Relaxed surfaces of FrHgSb (P63/mmc)

Miller indices refer to the conventional cell with roughly a = 4.9 Å, c = 11.6 Å. A slab's termination, or an adsorbate's site, needn't be the most stable one. Unless it was free, the lattice is the bulk crystal's, which may come from another functional.

A (0001) slab (4 Fr, 4 Hg and 4 Sb atoms), relaxed in r2SCAN+rVV10:
12
Lattice="4.8658 0 0 0 8.4278 0 0 0 28.6071" pbc="T T F"
Fr 0 8.21 8.684
Sb 2.433 1.41 11.142
Hg 0 2.849 11.201
Sb 0 5.605 11.541
Hg 2.433 6.994 11.451
Fr 0 0.16 14.274
Fr 2.433 4.054 14.333
Sb 2.433 7.037 17.066
Hg 0 5.647 17.156
Hg 2.433 1.365 17.406
Sb 0 2.804 17.465
Fr 2.433 4.432 19.923

A (0001) slab (2 Fr, 2 Hg and 2 Sb atoms), relaxed in r2SCAN+rVV10 with the first 3 atoms held:
6
Lattice="4.8658 0 0 -2.4329 4.2139 0 0 0 25.6304" pbc="T T F"
Sb 2.433 1.405 11.327
Hg 0 2.809 11.327
Fr 0 0 14.304
Fr 0 0 8.509
Sb 0 2.809 17.098
Hg 2.433 1.405 17.314

A (10-12) slab (20 Fr, 20 Hg and 20 Sb atoms), relaxed in r2SCAN+rVV10:
60
Lattice="9.7316 0 0 0 14.5879 0 0 0 31.6046" pbc="T T F"
Hg 2.436 2.204 7.585
Sb 0.004 8.85 8.449
Sb 4.867 8.85 8.449
Fr 7.302 11.961 8.566
Fr 2.436 12.126 8.584
Fr 4.881 4.884 8.773
Fr 9.722 4.884 8.773
Hg 7.302 1.014 9.156
Sb 0.247 0.787 9.437
Sb 4.625 0.787 9.437
Hg 2.436 8.113 9.497
Hg 7.302 8.101 9.508
Hg 4.924 13.741 11.664
Hg 9.679 13.741 11.664
Sb 2.436 6.339 11.759
Sb 7.302 6.318 11.758
Fr 0.006 9.638 12.344
Fr 4.865 9.638 12.344
Fr 2.436 2.354 12.361
Fr 7.302 2.351 12.544
Sb 2.436 12.911 12.825
Hg 0.007 5.576 12.894
Hg 4.864 5.576 12.894
Sb 7.302 12.854 12.881
Hg 2.436 11.338 15.109
Hg 7.302 11.293 15.198
Sb 4.884 4.037 15.251
Sb 9.719 4.037 15.251
Fr 2.436 7.276 15.786
Fr 7.302 7.272 15.784
Fr 0.003 14.568 15.785
Fr 4.869 14.568 15.785
Sb 0.018 10.51 16.319
Sb 4.853 10.51 16.319
Hg 2.436 3.255 16.371
Hg 7.302 3.209 16.46
Sb 7.302 1.637 18.744
Sb 2.436 1.694 18.69
Hg 4.873 8.972 18.676
Hg 9.73 8.972 18.676
Fr 2.436 12.196 19.024
Fr -0.001 4.91 19.226
Fr 4.872 4.91 19.226
Fr 7.302 12.194 19.208
Sb 2.436 8.23 19.812
Sb 7.302 8.209 19.811
Hg 0.058 0.807 19.906
Hg 4.813 0.807 19.906
Hg 2.436 6.446 22.063
Hg 7.302 6.434 22.073
Sb 5.112 13.761 22.133
Sb 9.491 13.761 22.133
Hg 2.436 13.534 22.421
Fr 0.015 9.664 22.797
Fr 4.857 9.664 22.797
Fr 7.302 2.422 22.987
Fr 2.436 2.586 23.005
Sb 0.001 5.697 23.122
Sb 4.87 5.697 23.122
Hg 7.302 12.345 23.985

A (10-13) slab (20 Fr, 20 Hg and 20 Sb atoms), relaxed in r2SCAN+rVV10:
60
Lattice="9.7316 0 0 2.4329 17.3664 0 0 0 31.1461" pbc="T T F"
Hg 9.737 4.86 8.015
Fr 9.742 0.441 8.187
Hg 4.87 3.109 9.251
Sb 7.532 3.155 9.647
Sb 2.209 3.166 9.652
Fr 2.452 7.286 9.693
Fr 7.268 7.251 9.697
Sb 7.298 11.195 10.187
Sb 2.431 11.264 10.194
Hg 4.853 10.276 11.067
Hg 9.742 10.263 11.058
Fr 4.93 14.282 11.062
Fr 9.667 14.281 11.061
Hg 7.226 1.046 11.421
Hg 2.506 1.052 11.423
Sb 2.434 17.281 12.286
Sb 7.299 17.317 12.467
Fr 9.732 4.002 12.793
Fr 4.867 4.032 12.87
Sb 4.865 8.041 12.882
Sb 9.729 8.027 12.868
Hg 2.43 7.08 13.862
Hg 7.299 7.078 13.863
Fr 2.429 11.128 14.178
Fr 7.301 11.126 14.183
Hg 2.433 15.283 14.205
Hg 7.298 15.244 14.326
Sb 4.845 14.241 15.219
Sb 9.752 14.243 15.219
Fr 2.433 1.015 15.573
Fr 7.299 1.015 15.573
Sb 2.453 5.155 15.927
Sb 7.278 5.152 15.927
Hg 9.732 4.152 16.82
Hg 4.865 4.112 16.942
Fr 4.869 8.267 16.968
Fr 9.729 8.269 16.963
Hg 4.869 12.315 17.284
Hg 9.731 12.318 17.283
Sb 2.433 11.355 18.265
Sb 7.301 11.369 18.278
Fr 2.432 15.363 18.276
Fr 7.298 15.394 18.353
Sb 9.731 2.078 18.679
Sb 4.864 2.114 18.86
Hg 2.359 0.977 19.724
Hg 7.371 0.983 19.725
Fr 2.368 5.113 20.084
Fr 7.363 5.114 20.085
Hg 2.446 9.12 20.079
Hg 7.288 9.132 20.088
Sb 4.868 8.132 20.952
Sb 9.732 8.2 20.959
Fr 9.762 12.144 21.449
Fr 4.847 12.109 21.453
Sb 5.09 16.229 21.494
Sb 9.498 16.24 21.499
Hg 2.429 16.287 21.895
Fr 4.855 1.588 22.959
Hg 7.294 14.536 23.131

A (11-20) slab (10 Fr, 10 Hg and 10 Sb atoms), relaxed in r2SCAN+rVV10:
30
Lattice="8.4278 0 0 0 11.9071 0 0 0 26.4316" pbc="T T F"
Sb 5.762 2.977 8.081
Sb 2.666 8.93 8.081
Fr 0 0 8.193
Fr 0 5.954 8.193
Hg 3.26 2.977 9.028
Hg 5.168 8.93 9.028
Hg 6.754 2.977 10.634
Hg 1.674 8.93 10.634
Fr 4.214 0 10.895
Sb 1.234 2.977 10.852
Fr 4.214 5.954 10.895
Sb 7.194 8.93 10.852
Fr 0 0 13.216
Hg 2.828 2.977 13.216
Sb 5.641 2.977 13.216
Fr 0 5.954 13.216
Sb 2.787 8.93 13.216
Hg 5.6 8.93 13.216
Fr 4.214 0 15.537
Fr 4.214 5.954 15.537
Sb 1.234 2.977 15.58
Sb 7.194 8.93 15.58
Hg 6.754 2.977 15.798
Hg 1.674 8.93 15.798
Hg 3.26 2.977 17.404
Hg 5.168 8.93 17.404
Fr 0 0 18.239
Fr 0 5.954 18.239
Sb 5.762 2.977 18.351
Sb 2.666 8.93 18.351

A (10-11) slab (16 Fr, 16 Hg and 16 Sb atoms), relaxed in r2SCAN+rVV10 with the first 22 atoms held:
48
Lattice="9.7316 0 0 2.4329 12.6308 0 0 0 32.5899" pbc="T T F"
Fr 4.866 2.801 12.654
Fr 9.732 2.801 12.654
Hg 4.866 12.157 12.985
Hg 9.732 12.157 12.985
Sb 2.433 11.688 14.309
Sb 7.299 11.688 14.309
Fr 4.866 8.413 14.64
Fr 9.732 8.413 14.64
Sb 2.433 5.138 14.971
Sb 7.299 5.138 14.971
Hg 4.866 4.67 16.295
Hg 9.732 4.67 16.295
Fr 2.433 1.395 16.626
Fr 7.299 1.395 16.626
Hg 2.433 10.751 16.957
Hg 7.299 10.751 16.957
Sb 4.866 10.282 18.281
Sb 9.732 10.282 18.281
Fr 2.433 7.007 18.612
Fr 7.299 7.007 18.612
Sb 4.866 3.733 18.943
Sb 9.732 3.733 18.943
Hg 9.743 7.297 8.056
Hg 4.869 1.363 8.241
Fr 2.419 4.192 8.764
Fr 7.315 4.198 8.763
Hg 9.732 0.532 9.9
Sb 2.671 0.431 10.32
Sb 7.062 0.433 10.32
Fr 7.299 9.759 10.434
Fr 2.422 9.597 10.583
Sb 4.87 6.489 10.882
Sb 9.728 6.444 11.068
Hg 2.51 6.022 12.293
Hg 7.224 6.046 12.295
Hg 2.464 3.37 20.395
Hg 7.268 3.37 20.395
Fr 7.298 12.516 20.647
Hg 4.866 9.273 20.933
Hg 9.734 9.275 20.934
Fr 2.433 12.609 20.938
Sb 2.429 8.826 22.135
Sb 7.304 8.849 22.146
Sb 2.192 2.566 22.994
Sb 7.538 2.566 22.994
Fr 9.73 5.774 22.991
Hg 4.865 2.397 23.187
Fr 4.873 5.997 23.193

A (11-24) slab (12 Fr, 12 Hg and 12 Sb atoms), relaxed in r2SCAN+rVV10 with the first 12 atoms held:
36
Lattice="8.4278 0 0 0 15.378 0 0 0 26.1189" pbc="T T F"
Sb 1.405 0.765 12.118
Hg 7.023 0.765 12.118
Fr 0 4.61 12.118
Hg 1.405 8.454 12.118
Sb 7.023 8.454 12.118
Fr 0 12.299 12.118
Fr 4.214 3.07 14.001
Sb 2.809 6.915 14.001
Hg 5.619 6.915 14.001
Fr 4.214 10.759 14.001
Hg 2.809 14.604 14.001
Sb 5.619 14.604 14.001
Sb 1.494 3.922 8.083
Fr 8.426 7.589 8.141
Sb 6.934 11.611 8.083
Fr 0.002 15.278 8.141
Hg 7.421 3.363 8.89
Hg 1.006 11.052 8.89
Hg 2.523 2.371 10.105
Hg 5.905 10.06 10.105
Sb 5.419 2.128 10.246
Fr 4.262 6.073 10.187
Sb 3.009 9.817 10.246
Fr 4.166 13.762 10.187
Fr 8.38 1.607 15.932
Sb 7.223 5.552 15.873
Fr 0.048 9.296 15.932
Sb 1.205 13.241 15.873
Hg 1.691 5.309 16.014
Hg 6.737 12.998 16.014
Hg 5.22 4.317 17.229
Hg 3.208 12.006 17.229
Fr 4.216 0.091 17.978
Sb 2.72 3.758 18.036
Fr 4.212 7.78 17.978
Sb 5.708 11.447 18.036
